Relaxed structures: Nb(110) on TiC(110) (rock salt structure)

The metal film is strained to fit the substrate, and the learned potential PET-MAD placed it. DFT then relaxed the substrate's upper half and the film's two nearest planes, with the rest of the film rigid.

The substrate's slab alone (24 C and 24 Ti atoms), relaxed in r2SCAN+rVV10:
48
Lattice="3.0553 4.3209 0 -9.1659 4.3209 0 0 0 27.872" pbc="T T F"
C -3.056 2.162 5.5
C -0.001 2.162 5.5
C -6.112 6.483 5.5
C -3.056 6.483 5.5
Ti 0.001 0 5.62
Ti -6.11 4.321 5.62
Ti -3.055 4.321 5.62
Ti 0.001 4.321 5.62
Ti -4.583 2.16 6.975
Ti -1.528 2.16 6.975
Ti 1.527 2.161 6.975
C -7.638 4.321 6.951
C -4.583 4.321 6.951
C -1.527 4.321 6.951
C 1.528 4.321 6.951
Ti -4.583 6.481 6.975
Ti 0 0 8.559
C -3.055 2.16 8.559
C 0 2.16 8.559
Ti -6.111 4.321 8.559
Ti -3.055 4.321 8.559
Ti 0 4.321 8.559
C -6.111 6.481 8.559
C -3.055 6.481 8.559
Ti -4.583 2.16 10.003
Ti -1.528 2.16 10.003
Ti 1.528 2.16 10.003
C -7.638 4.321 10.027
C -4.583 4.321 10.027
C -1.527 4.321 10.027
C 1.528 4.321 10.027
Ti -4.583 6.481 10.003
Ti 0 0 11.625
C -3.055 2.16 11.639
C 0 2.161 11.639
Ti -6.111 4.321 11.625
Ti -3.055 4.321 11.625
Ti 0 4.321 11.625
C -6.111 6.481 11.639
C -3.055 6.481 11.639
Ti -4.583 2.16 12.958
Ti -1.528 2.16 12.958
Ti 1.528 2.161 12.958
Ti -4.583 6.481 12.958
C -7.638 4.321 13.075
C -4.583 4.321 13.075
C -1.527 4.321 13.075
C 1.528 4.321 13.075

The strained film alone (28 Nb atoms), relaxed in r2SCAN+rVV10:
28
Lattice="3.0553 4.3209 0 -9.1659 4.3209 0 0 0 27.872" pbc="T T F"
Nb -2.981 1.436 15.318
Nb -0.362 2.67 15.318
Nb -5.164 3.287 15.318
Nb 2.257 3.905 15.318
Nb -2.545 4.522 15.318
Nb -7.346 5.139 15.318
Nb -4.727 6.374 15.318
Nb -0.58 1.13 17.601
Nb -2.763 2.982 17.601
Nb -7.564 3.599 17.601
Nb -0.144 4.217 17.601
Nb -4.945 4.834 17.601
Nb -2.326 6.069 17.601
Nb -7.127 6.686 17.601
Nb -2.98 1.44 19.979
Nb -0.362 2.674 19.979
Nb -5.163 3.292 19.979
Nb 2.257 3.909 19.979
Nb -2.544 4.526 19.979
Nb -7.345 5.143 19.979
Nb -4.726 6.378 19.979
Nb -0.58 1.131 22.31
Nb -2.762 2.983 22.31
Nb -7.563 3.6 22.31
Nb -0.143 4.217 22.31
Nb -4.945 4.835 22.31
Nb -2.326 6.069 22.31
Nb -7.127 6.687 22.31
